Relaxed structures: Fm-3m Rh(111) on R-3m Ba3P2O8(0001)

13 cells of Rh(111) on 3 of Ba3P2O8(0001), with [13-4] along [10-10]; the film is strained by −0.2% and −0.2% in the plane and +0.3% along its normal. The learned potential PET-MAD placed the film on the substrate, for up to three pairs of terminations. DFT then relaxed up to 6 Å on each side of the interface, with the rest of the substrate held and the rest of the film rigid, and the same atoms of each slab alone.

The interface (Ba27O72P18Rh78), relaxed in r2SCAN+rVV10:
195
Lattice="0 9.6562 0 -8.3626 -4.8281 0 0 0 46.08" pbc="T T F"
Ba -5.574 -0.001 6.706
Ba -8.362 4.827 6.706
Ba -2.787 4.827 6.706
O -6.828 -2.487 7.14
O -2.795 0.162 7.133
O -7.106 2.331 7.141
O -4.04 2.342 7.14
O -1.531 2.331 7.141
O -5.583 4.99 7.133
O -0.008 4.99 7.133
O -4.319 7.159 7.141
O -1.253 7.17 7.14
P -5.577 -3.219 7.676
P -2.789 1.609 7.676
P -0.002 6.437 7.676
Ba -2.787 -1.606 9.177
O -5.574 -0.002 9.231
O -2.79 1.602 9.219
Ba -5.574 3.222 9.177
Ba 0.001 3.222 9.177
O -2.787 4.827 9.231
O -5.578 6.43 9.219
O -0.003 6.43 9.219
O 0.001 9.655 9.231
P -5.575 0 10.771
P 0 0 10.771
P -2.787 4.828 10.771
O -6.835 -0.727 11.293
O -4.315 -0.727 11.293
O -1.26 -0.727 11.293
O -5.575 1.455 11.293
O 0 1.455 11.293
O -7.103 4.101 11.293
O -4.047 4.101 11.293
O -1.528 4.101 11.293
O -2.788 6.283 11.293
Ba -5.575 -3.219 11.833
Ba -2.788 1.609 11.833
Ba 0 6.438 11.833
Ba -2.788 -1.609 13.559
Ba -5.575 3.219 13.559
Ba 0 3.219 13.559
O -7.103 -4.101 14.099
O -5.575 -1.455 14.099
O -6.835 0.727 14.099
O -4.315 0.727 14.099
O -1.26 0.727 14.099
O -2.788 3.373 14.099
O -4.047 5.556 14.099
O -1.528 5.556 14.099
O 0 8.201 14.099
P -5.575 0 14.629
P 0 0 14.629
P -2.788 4.828 14.629
Ba -5.575 -3.219 16.18
O -2.788 -1.609 16.196
O -5.575 0 16.163
O 0 0 16.163
Ba -2.788 1.609 16.18
O -5.575 3.219 16.196
O 0 3.219 16.196
O -2.788 4.828 16.163
Ba 0 6.438 16.18
P -2.788 -1.609 17.73
P -5.575 3.219 17.73
P 0 3.219 17.73
O -7.103 -2.337 18.26
O -4.047 -2.337 18.26
O -2.788 -0.155 18.26
O -6.835 2.491 18.26
O -4.315 2.491 18.26
O -1.26 2.491 18.26
O -5.575 4.673 18.26
O 0 4.673 18.26
O -1.528 7.319 18.26
Ba -5.575 0 18.8
Ba 0 0 18.8
Ba -2.788 4.828 18.8
Ba -5.575 -3.219 20.526
Ba -2.788 1.609 20.526
Ba 0 6.438 20.526
O -0.001 1.759 21.05
O -7.098 -0.88 21.051
O -4.053 -0.879 21.055
O -1.522 -0.878 21.056
O -5.574 1.759 21.05
O -6.839 3.948 21.051
O -4.311 3.949 21.051
O -1.264 3.95 21.051
O -2.787 6.585 21.055
P -2.788 -1.61 21.567
P -5.575 3.219 21.564
P 0 3.219 21.563
O -2.789 -1.61 23.104
O -5.575 3.218 23.103
O 0 3.217 23.102
Ba -5.593 0.016 23.192
O -8.311 1.594 23.185
O -2.801 1.661 23.187
Ba -8.339 4.839 23.192
Ba -2.791 4.804 23.192
O -5.613 6.399 23.189
P -8.359 1.615 24.729
P -2.793 1.609 24.731
P -5.571 6.433 24.733
O -5.564 -1.762 25.235
O -4.052 0.872 25.246
O -1.532 0.874 25.234
O -4.304 5.711 25.247
O -1.265 5.718 25.233
O -0.006 7.901 25.242
O -7.114 0.896 25.306
O -2.793 3.048 25.308
O -6.817 5.715 25.311
Ba -5.575 3.219 25.62
Ba 0 3.22 25.619
Ba -2.786 8.047 25.61
Rh -4.309 -1.979 28.614
Rh -6.851 -1.231 28.616
Rh -2.361 -0.105 28.612
Rh -4.928 0.622 28.569
Rh -7.507 1.353 28.559
Rh -0.441 1.722 28.615
Rh -3.001 2.488 28.562
Rh -8.164 3.96 28.57
Rh -1.089 4.353 28.614
Rh -3.654 5.092 28.565
Rh -6.237 5.823 28.56
Rh -1.711 6.927 28.617
Rh -5.581 3.224 28.652
Rh -7.72 -4.193 30.74
Rh -3.866 -0.472 30.744
Rh -6.431 0.276 30.736
Rh -4.496 2.121 30.747
Rh -7.09 2.866 30.745
Rh -0.004 3.24 30.74
Rh -2.586 3.986 30.737
Rh -5.15 4.737 30.743
Rh -3.22 6.583 30.744
Rh -1.29 8.44 30.747
Rh -5.799 -2.34 30.759
Rh -1.939 1.392 30.755
Rh -0.635 5.84 30.756
Rh -7.297 -2.694 32.917
Rh -2.792 -1.578 32.914
Rh -5.367 -0.835 32.915
Rh -7.935 -0.093 32.915
Rh -0.861 0.279 32.916
Rh -3.436 1.02 32.92
Rh -6.008 1.764 32.914
Rh -1.507 2.881 32.915
Rh -4.08 3.622 32.914
Rh -6.652 4.363 32.913
Rh -2.149 5.477 32.915
Rh -4.721 6.221 32.921
Rh -0.221 7.336 32.921
Rh -4.292 -1.963 35.121
Rh -6.865 -1.221 35.121
Rh -2.362 -0.106 35.121
Rh -4.935 0.636 35.121
Rh -7.508 1.379 35.121
Rh -0.432 1.751 35.121
Rh -3.005 2.493 35.121
Rh -5.579 3.236 35.121
Rh -8.152 3.979 35.121
Rh -1.076 4.35 35.121
Rh -3.649 5.093 35.121
Rh -6.222 5.836 35.121
Rh -1.719 6.95 35.121
Rh -7.724 -4.195 37.29
Rh -5.795 -2.338 37.29
Rh -3.865 -0.481 37.29
Rh -6.438 0.262 37.29
Rh -1.935 1.376 37.29
Rh -4.508 2.119 37.29
Rh -7.081 2.862 37.29
Rh -0.005 3.233 37.29
Rh -2.578 3.976 37.29
Rh -5.151 4.718 37.29
Rh -0.648 5.833 37.29
Rh -3.221 6.575 37.29
Rh -1.292 8.432 37.29
Rh -7.293 -2.708 39.432
Rh -2.791 -1.594 39.432
Rh -5.364 -0.851 39.432
Rh -7.937 -0.108 39.432
Rh -0.861 0.263 39.432
Rh -3.434 1.006 39.432
Rh -6.007 1.748 39.432
Rh -1.504 2.863 39.432
Rh -4.077 3.606 39.432
Rh -6.65 4.348 39.432
Rh -2.147 5.463 39.432
Rh -4.72 6.205 39.432
Rh -0.217 7.319 39.432

The strained slab of Fm-3m Rh(111) alone (Rh78), relaxed in r2SCAN+rVV10:
78
Lattice="0 9.6562 0 -8.3626 -4.8281 0 0 0 24" pbc="T T F"
Rh -4.291 -1.963 6.588
Rh -6.863 -1.22 6.589
Rh -2.36 -0.106 6.589
Rh -4.934 0.637 6.588
Rh -7.507 1.38 6.589
Rh -0.431 1.751 6.588
Rh -3.003 2.494 6.589
Rh -5.577 3.236 6.589
Rh -8.15 3.98 6.588
Rh -1.074 4.351 6.589
Rh -3.647 5.094 6.589
Rh -6.219 5.837 6.589
Rh -1.717 6.951 6.589
Rh -7.724 -4.19 8.73
Rh -5.795 -2.334 8.731
Rh -3.865 -0.476 8.73
Rh -6.438 0.267 8.731
Rh -1.935 1.38 8.731
Rh -4.508 2.123 8.731
Rh -7.081 2.866 8.73
Rh -0.005 3.238 8.73
Rh -2.578 3.98 8.731
Rh -5.152 4.723 8.731
Rh -0.648 5.837 8.731
Rh -3.221 6.58 8.73
Rh -1.292 8.437 8.731
Rh -7.296 -2.703 10.898
Rh -2.793 -1.588 10.897
Rh -5.366 -0.846 10.898
Rh -7.939 -0.103 10.898
Rh -0.863 0.268 10.898
Rh -3.436 1.011 10.898
Rh -6.009 1.754 10.898
Rh -1.507 2.868 10.898
Rh -4.08 3.611 10.898
Rh -6.653 4.354 10.898
Rh -2.15 5.468 10.898
Rh -4.723 6.21 10.898
Rh -0.22 7.325 10.898
Rh -4.295 -1.959 13.101
Rh -6.868 -1.216 13.101
Rh -2.365 -0.102 13.101
Rh -4.938 0.641 13.101
Rh -7.511 1.384 13.101
Rh -0.435 1.755 13.101
Rh -3.008 2.498 13.101
Rh -5.581 3.241 13.101
Rh -8.154 3.983 13.101
Rh -1.078 4.355 13.101
Rh -3.651 5.098 13.101
Rh -6.224 5.84 13.101
Rh -1.722 6.955 13.101
Rh -7.727 -4.191 15.27
Rh -5.797 -2.334 15.27
Rh -3.867 -0.477 15.27
Rh -6.44 0.266 15.27
Rh -1.938 1.38 15.27
Rh -4.511 2.123 15.27
Rh -7.084 2.866 15.27
Rh -0.008 3.237 15.27
Rh -2.581 3.98 15.27
Rh -5.154 4.723 15.27
Rh -0.651 5.837 15.27
Rh -3.224 6.58 15.27
Rh -1.294 8.437 15.27
Rh -7.296 -2.704 17.412
Rh -2.793 -1.59 17.412
Rh -5.366 -0.847 17.412
Rh -7.939 -0.104 17.412
Rh -0.863 0.267 17.412
Rh -3.437 1.01 17.412
Rh -6.01 1.753 17.412
Rh -1.507 2.867 17.412
Rh -4.08 3.61 17.412
Rh -6.653 4.353 17.412
Rh -2.15 5.467 17.412
Rh -4.723 6.21 17.412
Rh -0.22 7.324 17.412
